Relaxed point defects in SiGeGa2Se2 (R3m)

Each is one defect in a periodic cell, named by the atoms that it adds and removes. Nearby atoms may have rearranged, and its site needn't be the most stable one. Unless it was free, the lattice is the bulk crystal's, which may come from another functional.

Si in place of one Se atom (Ga28Ge14Se27Si15, charge -1, atomic moments summing to 0.4 μB), relaxed in r2SCAN+rVV10:
84
Lattice="-7.6535 -6.6281 0 1.9134 -9.9422 0 -3.8267 -2.2094 22.2924" pbc="T T T"
Si -3.837 -13.258 1.143
Si -5.757 -9.939 1.111
Si -1.923 -9.947 1.142
Si -7.663 -6.641 1.118
Si -3.838 -6.626 1.135
Si -0.006 -6.628 1.137
Si -1.917 -3.311 1.116
Ge -1.928 -12.154 1.974
Ge -5.76 -12.139 1.968
Ge -3.854 -8.835 1.964
Ge -0.013 -8.837 1.966
Ge -5.766 -5.525 1.969
Ge -1.931 -5.513 1.964
Ge -0.02 -2.209 1.974
Ga -5.751 -12.153 4.391
Ga -1.928 -12.16 4.397
Ga -7.663 -8.842 4.398
Ga -3.846 -8.841 4.387
Ga -0.011 -8.847 4.389
Ga -5.754 -5.529 4.392
Ga -1.922 -5.529 4.388
Se -5.762 -14.363 5.524
Se -7.672 -11.051 5.527
Se -0.02 -11.051 5.528
Se -3.847 -11.046 5.527
Se -5.759 -7.733 5.532
Se -1.934 -7.738 5.517
Se -3.844 -4.428 5.526
Se -1.905 -12.15 8.843
Se 0.005 -8.827 8.85
Se -5.725 -5.508 8.842
Se -1.908 -5.511 8.838
Se -5.732 -12.144 8.856
Se -7.65 -8.829 8.858
Se -3.821 -8.823 8.855
Ga -5.738 -14.358 9.981
Ga -7.658 -11.042 9.984
Ga -3.821 -11.038 9.98
Ga -0.01 -11.037 9.983
Ga -5.745 -7.712 9.982
Ga -1.915 -7.713 9.98
Ga -3.823 -4.41 9.986
Ga -5.736 -14.345 12.418
Ga -7.651 -11.031 12.418
Ga -3.825 -11.036 12.416
Ga -9.574 -7.722 12.417
Ga -5.738 -7.725 12.417
Ga -1.911 -7.722 12.415
Ga -3.833 -4.407 12.425
Se -7.641 -15.454 13.531
Se -5.73 -12.136 13.539
Se -1.908 -12.141 13.55
Se -7.647 -8.823 13.536
Se -3.816 -8.829 13.537
Se -5.734 -5.517 13.548
Se -1.905 -5.51 13.54
Se -5.777 -14.34 16.731
Se -7.598 -11.063 16.733
Se -3.832 -10.987 16.738
Se -5.783 -7.772 16.737
Se -1.893 -7.773 16.74
Se -9.532 -7.69 16.734
Si -3.823 -4.416 16.781
Ga -3.781 -13.267 17.74
Ga -9.604 -9.964 17.73
Ga -3.846 -6.576 17.734
Ga -7.674 -13.256 17.844
Ga -1.902 -9.949 17.844
Ga -7.65 -6.596 17.843
Ga -5.746 -9.942 17.862
Ge -3.837 -13.25 20.202
Ge -9.554 -9.938 20.192
Ge -3.826 -6.645 20.196
Ge -9.562 -16.585 20.269
Ge -7.657 -13.256 20.27
Ge -5.736 -9.944 20.281
Ge -7.644 -6.623 20.269
Si -7.662 -15.463 21.097
Si -5.743 -12.155 21.097
Si -1.92 -12.173 21.066
Si -9.594 -12.138 21.057
Si -7.671 -8.835 21.088
Si -3.828 -8.827 21.092
Si -5.728 -5.508 21.064

Se in place of one Ga atom (Ga27Ge14Se29Si14, charge +1), relaxed in r2SCAN+rVV10:
84
Lattice="-7.6535 -6.6281 0 1.9134 -9.9422 0 -3.8267 -2.2094 22.2924" pbc="T T T"
Si -3.829 -13.248 1.174
Si -5.741 -9.935 1.186
Si -1.915 -9.932 1.18
Si -7.655 -6.621 1.178
Si -3.825 -6.619 1.18
Si -0.002 -6.62 1.187
Si -1.913 -3.305 1.177
Ge -5.749 -12.144 2.016
Ge -1.924 -12.142 2.003
Ge -3.839 -8.826 2.014
Ge -0.009 -8.83 2.014
Ge -5.751 -5.512 2.002
Ge -1.923 -5.509 2.017
Ge -0.011 -2.197 2.015
Ga -1.929 -12.157 4.428
Ga -5.745 -12.145 4.447
Ga -7.663 -8.829 4.448
Ga -3.829 -8.821 4.445
Ga -0.014 -8.83 4.444
Ga -5.745 -5.505 4.424
Ga -1.916 -5.51 4.444
Se -5.753 -14.361 5.56
Se -7.663 -11.033 5.562
Se -3.832 -11.036 5.558
Se -0.035 -11.044 5.56
Se -5.756 -7.702 5.556
Se -1.926 -7.717 5.561
Se -3.844 -4.412 5.557
Se -5.713 -12.15 8.75
Se -0.086 -8.889 8.706
Se -3.842 -8.766 8.72
Se -7.625 -8.801 8.76
Se -1.903 -5.494 8.793
Se -1.896 -12.144 8.868
Se -5.781 -5.52 8.892
Ga -7.698 -11.077 9.821
Ga -1.926 -7.636 9.836
Ga -5.919 -14.352 9.86
Ga 0.071 -11.022 9.941
Ga -3.877 -10.932 9.867
Ga -5.733 -7.805 9.96
Se -4.693 -3.941 10.421
Ga -5.809 -14.335 12.299
Ga -7.603 -11.006 12.256
Ga -3.853 -11.009 12.305
Ga -1.921 -7.808 12.268
Ga -5.726 -7.802 12.389
Ga -9.485 -7.708 12.369
Ga -3.804 -4.445 12.724
Se -5.72 -12.148 13.442
Se -1.834 -5.568 13.427
Se -7.658 -15.461 13.498
Se -1.889 -12.088 13.467
Se -7.633 -8.866 13.525
Se -3.799 -8.842 13.517
Se -5.81 -5.562 13.478
Se -7.647 -11.06 16.738
Se -3.819 -11.065 16.74
Se -9.562 -7.75 16.749
Se -5.734 -7.745 16.745
Se -1.911 -7.743 16.748
Se -3.818 -4.431 16.749
Se -5.738 -14.373 16.752
Ga -7.661 -13.261 17.866
Ga -3.831 -13.268 17.866
Ga -9.561 -9.956 17.868
Ga -5.74 -9.959 17.861
Ga -1.916 -9.955 17.863
Ga -7.654 -6.641 17.866
Ga -3.83 -6.64 17.867
Ge -9.565 -16.582 20.292
Ge -7.648 -13.268 20.294
Ge -3.824 -13.269 20.295
Ge -9.565 -9.955 20.298
Ge -5.734 -9.951 20.292
Ge -7.652 -6.64 20.297
Ge -3.82 -6.641 20.296
Si -7.662 -15.474 21.124
Si -9.571 -12.162 21.131
Si -5.746 -12.158 21.127
Si -1.922 -12.161 21.127
Si -7.658 -8.848 21.128
Si -3.831 -8.848 21.133
Si -5.744 -5.534 21.125

Se in place of one Ga atom (Ga27Ge14Se29Si14, charge -1), relaxed in r2SCAN+rVV10:
84
Lattice="-7.6535 -6.6281 0 1.9134 -9.9422 0 -3.8267 -2.2094 22.2924" pbc="T T T"
Si -3.828 -13.262 1.182
Si -5.74 -9.949 1.173
Si -1.914 -9.95 1.186
Si -7.658 -6.633 1.174
Si -3.827 -6.631 1.178
Si -0.009 -6.629 1.177
Si -1.918 -3.319 1.181
Ge -5.755 -12.154 2.012
Ge -1.926 -12.153 2.03
Ge -3.84 -8.836 2.015
Ge -0.01 -8.833 2.016
Ge -5.753 -5.526 2.013
Ge -1.928 -5.52 2.032
Ge -0.008 -2.21 2.007
Ga -5.744 -12.156 4.437
Ga -7.641 -8.839 4.427
Ga -3.82 -8.835 4.442
Ga 0.006 -8.839 4.442
Ga -5.736 -5.522 4.438
Ga -1.921 -12.156 4.46
Ga -1.914 -5.537 4.465
Se -7.654 -11.041 5.55
Se -3.853 -11.041 5.55
Se 0.013 -11.049 5.535
Se -5.742 -14.365 5.561
Se -5.741 -7.726 5.554
Se -1.916 -7.75 5.568
Se -3.839 -4.424 5.569
Se -1.856 -11.686 8.389
Se -1.762 -5.546 8.618
Se -7.619 -15.395 8.811
Se -5.64 -12.114 8.832
Se -7.612 -8.79 8.824
Se -3.857 -8.725 8.804
Se -5.741 -5.501 9.039
Ga -7.694 -11.087 9.816
Ga -3.667 -11.024 9.824
Ga -0.066 -11.015 9.8
Ga -1.908 -7.589 9.826
Ga -5.807 -14.289 9.972
Ga -5.732 -7.788 10.027
Se -4.408 -4.063 10.41
Ga -7.698 -11.056 12.26
Ga -3.8 -11.058 12.265
Ga -9.606 -7.772 12.257
Ga -1.95 -7.743 12.268
Ga -5.78 -14.375 12.392
Ga -5.801 -7.78 12.446
Ga -4.013 -4.558 12.695
Se -7.716 -15.509 13.447
Se -5.745 -12.123 13.428
Se -1.924 -12.168 13.502
Se -7.732 -8.897 13.483
Se -3.825 -8.858 13.472
Se -1.919 -5.565 13.486
Se -5.928 -5.636 13.711
Se -5.751 -14.357 16.75
Se -3.827 -11.053 16.749
Se -7.658 -11.047 16.736
Se -9.562 -7.732 16.743
Se -5.743 -7.756 16.754
Se -1.914 -7.733 16.753
Se -3.828 -4.42 16.754
Ga -3.84 -13.257 17.867
Ga -7.665 -13.246 17.867
Ga -5.752 -9.959 17.871
Ga -9.57 -9.936 17.863
Ga -1.917 -9.944 17.864
Ga -7.656 -6.628 17.862
Ga -3.841 -6.633 17.864
Ge -9.565 -16.574 20.29
Ge -7.65 -13.265 20.291
Ge -3.826 -13.261 20.294
Ge -5.738 -9.951 20.295
Ge -9.566 -9.948 20.291
Ge -7.651 -6.634 20.289
Ge -3.825 -6.633 20.29
Si -7.66 -15.467 21.134
Si -9.571 -12.154 21.128
Si -5.748 -12.154 21.138
Si -1.921 -12.15 21.128
Si -7.66 -8.838 21.13
Si -3.836 -8.837 21.13
Si -5.749 -5.525 21.132

Se in place of one Ga atom (Ga27Ge14Se29Si14, charge -3), relaxed in r2SCAN+rVV10:
84
Lattice="-7.6535 -6.6281 0 1.9134 -9.9422 0 -3.8267 -2.2094 22.2924" pbc="T T T"
Si -5.69 -10.004 1.071
Si -7.637 -6.595 1.095
Si -1.914 -9.946 1.184
Si -0.017 -6.659 1.2
Si -3.825 -6.643 1.211
Si -1.947 -3.342 1.214
Si -3.841 -13.282 1.254
Ge 0.042 -2.212 1.768
Ge -3.855 -8.86 2.035
Ge 0.009 -8.877 2.037
Ge -5.787 -12.159 2.053
Ge -1.941 -12.133 2.061
Ge -5.751 -5.561 2.087
Ge -1.923 -5.537 2.091
Se -6.925 -8.48 3.972
Ga -5.941 -12.188 4.514
Ga -1.945 -12.056 4.506
Ga -0.071 -8.949 4.493
Ga -4.289 -8.821 4.466
Ga -5.796 -5.752 4.553
Ga -1.926 -5.555 4.561
Se -2.011 -7.833 5.407
Se -5.787 -14.465 5.507
Se -4.015 -11.064 5.496
Se -3.876 -4.336 5.473
Se -0.204 -11.002 5.683
Se -7.751 -11.299 5.782
Se -5.204 -7.385 6.219
Se -7.649 -8.828 8.744
Se -1.91 -12.151 8.773
Se -5.727 -12.141 8.783
Se -3.802 -8.862 8.811
Se 0.015 -8.81 8.768
Se -5.752 -5.472 8.825
Se -1.929 -5.525 8.759
Ga -5.761 -14.329 9.928
Ga -3.816 -11.063 9.925
Ga -7.669 -11.042 9.858
Ga -0.001 -11.031 9.86
Ga -5.743 -7.724 9.86
Ga -1.905 -7.726 9.895
Ga -3.82 -4.403 9.912
Ga -7.66 -11.035 12.302
Ga -9.576 -7.714 12.303
Ga -5.738 -7.721 12.3
Ga -1.908 -7.718 12.327
Ga -3.828 -4.398 12.339
Ga -5.762 -14.337 12.355
Ga -3.822 -11.048 12.352
Se -7.649 -8.821 13.438
Se -7.659 -15.466 13.482
Se -5.748 -12.125 13.485
Se -1.891 -12.135 13.488
Se -3.822 -8.819 13.461
Se -5.735 -5.518 13.46
Se -1.899 -5.507 13.468
Se -5.708 -14.371 16.697
Se -7.63 -11.055 16.715
Se -3.816 -11.051 16.744
Se -9.554 -7.734 16.727
Se -5.737 -7.743 16.722
Se -1.91 -7.715 16.699
Se -3.802 -4.421 16.733
Ga -7.628 -13.277 17.838
Ga -1.903 -9.912 17.849
Ga -3.816 -13.271 17.876
Ga -9.542 -9.943 17.869
Ga -5.741 -9.944 17.873
Ga -7.649 -6.624 17.874
Ga -3.836 -6.633 17.868
Ge -9.55 -16.542 20.261
Ge -7.61 -13.295 20.253
Ge -3.82 -13.266 20.299
Ge -9.548 -9.949 20.287
Ge -5.735 -9.947 20.293
Ge -7.653 -6.636 20.303
Ge -3.832 -6.645 20.291
Si -9.537 -12.186 21.053
Si -5.743 -12.152 21.135
Si -1.908 -12.119 21.072
Si -3.832 -8.848 21.146
Si -7.656 -15.471 21.182
Si -7.652 -8.839 21.16
Si -5.75 -5.529 21.158

Se in place of one Ga atom (Ga27Ge14Se29Si14, charge -2, atomic moments summing to 0.6 μB), loosely relaxed in r2SCAN+rVV10:
84
Lattice="-7.6535 -6.6281 0 1.9134 -9.9422 0 -3.8267 -2.2094 22.2924" pbc="T T T"
Si -5.695 -10.007 1.053
Si -3.844 -13.296 1.243
Si -1.93 -9.948 1.189
Si -0.022 -6.665 1.187
Si -7.654 -6.627 1.153
Si -3.844 -6.648 1.188
Si -1.983 -3.357 1.171
Ge 0.01 -2.273 1.76
Ge -5.785 -12.163 2.018
Ge -3.874 -8.852 2.028
Ge -0.01 -8.872 2.048
Ge -1.941 -5.545 2.047
Ge -1.95 -12.139 2.058
Ge -5.758 -5.572 2.099
Se -7.026 -8.849 4.027
Ga -5.865 -12.157 4.46
Ga -1.912 -12.011 4.495
Ga -0.036 -8.914 4.495
Ga -4.125 -8.798 4.475
Ga -1.938 -5.541 4.493
Ga -5.699 -5.58 4.568
Se -5.761 -14.394 5.518
Se -3.973 -11.036 5.512
Se -1.938 -7.764 5.468
Se -3.818 -4.284 5.503
Se -7.73 -11.178 5.649
Se -0.202 -10.948 5.704
Se -5.281 -7.393 6.061
Se -5.741 -12.132 8.792
Se -1.917 -12.139 8.788
Se -7.651 -8.819 8.77
Se -3.812 -8.843 8.81
Se 0.006 -8.805 8.78
Se -5.75 -5.477 8.829
Se -1.924 -5.509 8.781
Ga -5.764 -14.328 9.931
Ga -7.669 -11.026 9.894
Ga -3.831 -11.046 9.926
Ga -0.006 -11.022 9.883
Ga -5.745 -7.718 9.892
Ga -1.913 -7.713 9.907
Ga -3.828 -4.392 9.923
Ga -7.662 -11.029 12.33
Ga -9.577 -7.715 12.321
Ga -5.746 -7.719 12.325
Ga -1.916 -7.716 12.34
Ga -5.757 -14.337 12.36
Ga -3.834 -11.042 12.356
Ga -3.832 -4.401 12.353
Se -7.659 -15.46 13.482
Se -5.749 -12.127 13.493
Se -1.901 -12.133 13.487
Se -7.654 -8.818 13.463
Se -3.827 -8.819 13.47
Se -5.739 -5.515 13.474
Se -1.905 -5.507 13.48
Se -5.707 -14.378 16.702
Se -7.64 -11.066 16.726
Se -3.817 -11.061 16.743
Se -5.736 -7.756 16.721
Se -9.559 -7.742 16.718
Se -1.908 -7.738 16.725
Se -3.811 -4.429 16.737
Ga -7.626 -13.288 17.84
Ga -3.819 -13.272 17.876
Ga -5.743 -9.957 17.868
Ga -9.555 -9.946 17.861
Ga -1.906 -9.943 17.86
Ga -7.652 -6.638 17.855
Ga -3.839 -6.641 17.863
Ge -9.555 -16.571 20.28
Ge -7.607 -13.31 20.253
Ge -3.821 -13.27 20.303
Ge -9.556 -9.957 20.278
Ge -5.741 -9.959 20.288
Ge -3.829 -6.655 20.285
Ge -7.661 -6.649 20.279
Si -9.531 -12.193 21.034
Si -5.748 -12.159 21.138
Si -1.909 -12.148 21.112
Si -3.837 -8.858 21.136
Si -7.66 -8.847 21.137
Si -5.759 -5.542 21.125
Si -7.656 -15.49 21.173

Se in place of one Ge atom (Ga28Ge13Se29Si14, charge +1, atomic moments summing to 0.5 μB), loosely relaxed in r2SCAN+rVV10:
84
Lattice="-7.6535 -6.6281 0 1.9134 -9.9422 0 -3.8267 -2.2094 22.2924" pbc="T T T"
Si -5.749 -16.498 1.083
Si -5.65 -9.984 1.079
Si -1.977 -3.345 1.103
Si -3.834 -13.266 1.175
Si -1.937 -9.953 1.157
Si 0.012 -6.655 1.158
Si -3.818 -6.608 1.156
Ge -5.763 -12.147 2.029
Ge -1.924 -12.143 2.04
Ge -0.03 -8.867 2.034
Ge -3.841 -8.803 2.03
Ge -5.752 -5.54 2.032
Ge -1.895 -5.525 2.03
Se -0.003 -2.21 1.982
Ga -5.755 -12.159 4.461
Ga -1.931 -12.162 4.474
Ga -3.842 -8.851 4.461
Ga -0.016 -8.859 4.47
Ga -5.758 -5.543 4.465
Ga -1.921 -5.539 4.462
Ga -7.705 -8.85 4.708
Se -5.764 -14.373 5.562
Se -3.855 -11.054 5.569
Se -5.711 -7.72 5.634
Se -1.939 -7.746 5.564
Se -3.843 -4.433 5.559
Se -7.673 -11.133 5.651
Se -0.106 -11.013 5.678
Se -5.73 -12.152 8.805
Se -1.908 -12.147 8.808
Se -7.644 -8.834 8.812
Se -3.817 -8.836 8.803
Se 0.005 -8.831 8.805
Se -5.728 -5.517 8.809
Se -1.902 -5.521 8.804
Ga -5.741 -14.362 9.935
Ga -7.649 -11.047 9.934
Ga -3.83 -11.043 9.935
Ga -0.003 -11.039 9.933
Ga -5.735 -7.727 9.933
Ga -1.917 -7.727 9.934
Ga -3.821 -4.413 9.934
Ga -5.738 -14.355 12.373
Ga -7.652 -11.039 12.371
Ga -3.823 -11.042 12.373
Ga -9.568 -7.728 12.371
Ga -5.737 -7.729 12.371
Ga -1.908 -7.728 12.372
Ga -3.832 -4.416 12.372
Se -7.641 -15.463 13.497
Se -5.73 -12.145 13.496
Se -1.902 -12.15 13.499
Se -7.644 -8.831 13.496
Se -3.815 -8.832 13.496
Se -5.734 -5.522 13.501
Se -1.905 -5.516 13.494
Se -5.729 -14.363 16.705
Se -7.634 -11.043 16.707
Se -3.814 -11.038 16.715
Se -9.547 -7.728 16.715
Se -5.728 -7.733 16.721
Se -1.907 -7.728 16.713
Se -3.81 -4.416 16.727
Ga -7.647 -13.252 17.816
Ga -3.829 -13.248 17.809
Ga -9.549 -9.934 17.817
Ga -5.735 -9.94 17.832
Ga -1.902 -9.935 17.823
Ga -7.644 -6.619 17.833
Ga -3.824 -6.627 17.827
Ge -3.832 -13.253 20.239
Ge -9.543 -9.939 20.247
Ge -9.55 -16.565 20.257
Ge -7.631 -13.275 20.251
Ge -5.729 -9.948 20.263
Ge -7.65 -6.63 20.27
Ge -3.815 -6.65 20.257
Si -7.654 -15.465 21.123
Si -9.563 -12.151 21.053
Si -5.747 -12.15 21.106
Si -1.915 -12.159 21.055
Si -7.646 -8.833 21.108
Si -3.824 -8.85 21.11
Si -5.73 -5.514 21.068

Se in place of one Si atom (Ga28Ge14Se29Si13, charge -2), relaxed in r2SCAN+rVV10:
84
Lattice="-7.6535 -6.6281 0 1.9134 -9.9422 0 -3.8267 -2.2094 22.2924" pbc="T T T"
Se -7.469 -6.714 0.633
Si -3.882 -13.256 1.156
Si -5.818 -9.92 1.239
Si 0.002 -6.788 1.208
Si -3.817 -6.68 1.15
Si -1.867 -3.322 1.247
Si -1.848 -9.954 1.252
Ge -5.735 -5.545 1.937
Ge -5.821 -12.161 1.999
Ge -1.947 -12.198 2.007
Ge -3.839 -8.884 2.025
Ge -1.89 -5.58 1.996
Ge 0.12 -9 2.209
Ge -0.048 -2.162 2.236
Ga -5.877 -12.271 4.447
Ga -2.031 -12.236 4.435
Ga -6.036 -5.719 4.365
Ga -3.945 -8.889 4.472
Ga -2.035 -5.659 4.456
Ga -7.847 -9.06 4.621
Ga -0.317 -8.893 4.588
Se -4.04 -4.55 5.432
Se -3.967 -11.131 5.548
Se -5.881 -14.468 5.599
Se -5.912 -7.842 5.602
Se -7.79 -11.3 5.73
Se -0.193 -11.18 5.697
Se -2.22 -7.735 5.793
Se -5.734 -12.126 8.814
Se -1.917 -12.133 8.823
Se -7.647 -8.812 8.813
Se -3.823 -8.829 8.822
Se -0.003 -8.813 8.81
Se -5.733 -5.495 8.805
Se -1.915 -5.495 8.824
Ga -5.743 -14.34 9.931
Ga -7.654 -11.023 9.936
Ga -0.008 -11.025 9.931
Ga -5.739 -7.703 9.934
Ga -1.925 -7.71 9.937
Ga -3.839 -4.395 9.949
Ga -3.832 -11.03 9.959
Ga -5.718 -14.334 12.368
Ga -7.641 -11.015 12.369
Ga -3.808 -11.012 12.389
Ga -9.56 -7.698 12.367
Ga -5.726 -7.696 12.372
Ga -1.906 -7.702 12.372
Ga -3.826 -4.38 12.381
Se -7.632 -15.429 13.492
Se -5.717 -12.121 13.497
Se -1.883 -12.115 13.517
Se -7.635 -8.798 13.493
Se -3.808 -8.795 13.515
Se -5.719 -5.492 13.516
Se -1.897 -5.485 13.492
Se -7.481 -11.016 16.587
Se -1.828 -7.574 16.643
Se -5.69 -14.313 16.698
Se -3.742 -10.985 16.693
Se -9.462 -7.664 16.696
Se -3.758 -4.368 16.696
Se -5.659 -7.668 16.756
Ga -9.408 -9.935 17.712
Ga -1.832 -9.795 17.73
Ga -3.772 -13.208 17.819
Ga -5.662 -9.9 17.843
Ga -7.572 -13.157 17.861
Ga -7.583 -6.553 17.881
Ga -3.745 -6.554 17.878
Ge -9.506 -16.427 20.129
Ge -9.398 -9.983 20.112
Ge -3.767 -13.233 20.237
Ge -7.577 -13.187 20.322
Ge -5.663 -9.924 20.272
Ge -7.577 -6.573 20.317
Ge -3.755 -6.616 20.32
Si -1.753 -12.067 20.604
Si -7.616 -15.416 21.105
Si -7.596 -8.812 21.093
Si -9.533 -12.101 21.181
Si -5.655 -12.105 21.183
Si -3.774 -8.838 21.154
Si -5.658 -5.474 21.179

Se in place of one Ge atom (Ga64Ge31Se65Si32, charge +2), relaxed in r2SCAN+rVV10:
192
Lattice="-15.307 0 0 -7.6535 -13.2562 0 -7.6535 4.4187 22.2924" pbc="T T T"
Si -17.297 -9.989 1.142
Si -13.323 -9.998 1.144
Si -15.318 -6.54 1.144
Si -21.052 -9.951 1.181
Si -9.568 -9.95 1.181
Si -19.157 -6.622 1.165
Si -11.477 -6.624 1.166
Si -7.661 -6.631 1.18
Si -17.221 -3.308 1.179
Si -13.402 -3.308 1.18
Si -9.574 -3.321 1.18
Si -5.745 -3.318 1.178
Si -15.311 -0.001 1.189
Si -11.49 0 1.179
Si -7.657 -0.025 1.164
Si -3.821 -0.003 1.178
Ge -21.051 -12.155 2.03
Ge -17.206 -12.177 2.032
Ge -13.415 -12.184 2.038
Ge -9.572 -12.153 2.029
Ge -19.146 -8.816 2.032
Se -15.307 -8.837 2.043
Ge -11.478 -8.819 2.032
Ge -7.659 -8.834 2.031
Ge -17.259 -5.527 2.035
Ge -13.378 -5.527 2.033
Ge -9.571 -5.527 2.025
Ge -5.756 -5.523 2.026
Ge -15.312 -2.211 2.029
Ge -11.48 -2.215 2.031
Ge -7.66 -2.226 2.024
Ge -3.841 -2.216 2.034
Ga -9.571 -5.529 4.449
Ga -5.753 -5.527 4.45
Ga -7.661 -2.223 4.448
Ga -21.066 -12.164 4.455
Ga -17.275 -12.181 4.452
Ga -13.354 -12.183 4.457
Ga -9.559 -12.165 4.454
Ga -19.184 -8.873 4.452
Ga -11.449 -8.876 4.452
Ga -7.661 -8.849 4.456
Ga -17.226 -5.476 4.455
Ga -13.411 -5.478 4.454
Ga -15.313 -2.198 4.455
Ga -11.494 -2.212 4.456
Ga -3.827 -2.21 4.458
Ga -15.314 -8.844 4.686
Se -15.315 -11.087 5.543
Se -17.255 -7.721 5.542
Se -13.374 -7.721 5.546
Se -22.967 -11.053 5.58
Se -19.148 -11.057 5.585
Se -11.478 -11.06 5.585
Se -21.053 -7.737 5.575
Se -9.578 -7.74 5.575
Se -19.144 -4.424 5.578
Se -15.318 -4.411 5.586
Se -11.489 -4.427 5.574
Se -7.663 -4.426 5.578
Se -17.224 -1.109 5.581
Se -13.401 -1.108 5.581
Se -9.572 -1.111 5.575
Se -5.75 -1.114 5.578
Se -22.959 -8.838 8.814
Se -19.131 -8.836 8.814
Se -15.306 -8.838 8.819
Se -11.48 -8.836 8.814
Se -21.046 -5.523 8.812
Se -17.219 -5.525 8.814
Se -13.392 -5.525 8.815
Se -9.565 -5.523 8.811
Se -19.131 -2.209 8.814
Se -15.306 -2.21 8.813
Se -11.48 -2.209 8.814
Se -7.652 -2.21 8.811
Se -17.219 1.105 8.814
Se -13.392 1.105 8.813
Se -9.563 1.105 8.814
Se -5.74 1.105 8.815
Ga -22.958 -11.047 9.943
Ga -19.131 -11.046 9.941
Ga -15.305 -11.048 9.946
Ga -11.478 -11.046 9.942
Ga -21.046 -7.731 9.941
Ga -17.22 -7.732 9.945
Ga -13.39 -7.732 9.946
Ga -9.564 -7.73 9.941
Ga -19.134 -4.418 9.941
Ga -15.305 -4.418 9.942
Ga -11.476 -4.418 9.941
Ga -7.652 -4.418 9.939
Ga -17.218 -1.105 9.943
Ga -13.392 -1.104 9.942
Ga -9.564 -1.106 9.941
Ga -5.739 -1.106 9.941
Ga -24.874 -7.731 12.375
Ga -21.043 -7.731 12.375
Ga -17.216 -7.732 12.38
Ga -13.394 -7.732 12.381
Ga -22.958 -4.417 12.374
Ga -19.13 -4.418 12.375
Ga -15.304 -4.42 12.376
Ga -11.479 -4.418 12.375
Ga -21.045 -1.101 12.376
Ga -17.219 -1.104 12.377
Ga -13.39 -1.103 12.376
Ga -9.564 -1.102 12.375
Ga -19.134 2.213 12.377
Ga -15.304 2.213 12.377
Ga -11.474 2.213 12.376
Ga -7.651 2.214 12.38
Se -22.959 -8.833 13.5
Se -19.13 -8.836 13.503
Se -15.305 -8.836 13.512
Se -11.479 -8.835 13.504
Se -21.045 -5.522 13.499
Se -17.218 -5.523 13.503
Se -13.391 -5.523 13.503
Se -9.564 -5.521 13.499
Se -19.134 -2.209 13.5
Se -15.305 -2.21 13.499
Se -11.476 -2.209 13.5
Se -7.651 -2.208 13.5
Se -17.219 1.107 13.499
Se -13.389 1.107 13.499
Se -9.563 1.107 13.503
Se -5.739 1.107 13.504
Se -24.879 -7.733 16.749
Se -21.042 -7.732 16.749
Se -22.962 -4.418 16.741
Se -11.484 -4.421 16.75
Se -17.221 -1.104 16.749
Se -13.395 -1.104 16.748
Se -15.307 2.209 16.747
Se -17.225 -7.729 16.769
Se -13.388 -7.729 16.769
Se -19.133 -4.422 16.751
Se -15.308 -4.417 16.753
Se -21.05 -1.1 16.752
Se -9.565 -1.099 16.75
Se -19.135 2.211 16.754
Se -11.48 2.21 16.751
Se -7.653 2.204 16.768
Ga -22.961 -6.63 17.84
Ga -24.877 -3.311 17.842
Ga -21.047 -3.312 17.844
Ga -26.779 -6.622 17.877
Ga -19.141 -6.623 17.877
Ga -15.306 -6.622 17.874
Ga -17.22 -3.31 17.865
Ga -13.396 -3.309 17.865
Ga -22.961 -0.007 17.877
Ga -19.131 0.002 17.864
Ga -15.307 0.002 17.865
Ga -11.484 0.002 17.863
Ga -21.044 3.315 17.875
Ga -17.218 3.312 17.864
Ga -13.395 3.313 17.861
Ga -9.569 3.314 17.873
Ge -26.793 -6.633 20.314
Ge -22.962 -6.648 20.27
Ge -19.128 -6.634 20.313
Ge -15.306 -6.63 20.299
Ge -24.892 -3.305 20.271
Ge -21.035 -3.308 20.274
Ge -17.218 -3.316 20.292
Ge -13.402 -3.316 20.293
Ge -22.962 0.006 20.314
Ge -19.135 0.005 20.292
Ge -15.309 -0.002 20.292
Ge -11.483 0.007 20.29
Ge -21.052 3.317 20.3
Ge -17.227 3.307 20.292
Ge -13.392 3.309 20.289
Ge -9.565 3.315 20.298
Si -26.788 -8.844 21.136
Si -22.963 -8.849 21.119
Si -19.137 -8.846 21.134
Si -15.31 -8.837 21.142
Si -24.855 -5.513 21.097
Si -21.069 -5.517 21.098
Si -17.217 -5.521 21.136
Si -13.398 -5.521 21.138
Si -22.965 -2.233 21.098
Si -19.131 -2.206 21.121
Si -15.311 -2.209 21.133
Si -11.492 -2.204 21.12
Si -21.045 1.107 21.136
Si -17.222 1.1 21.133
Si -13.399 1.102 21.131
Si -9.575 1.106 21.136
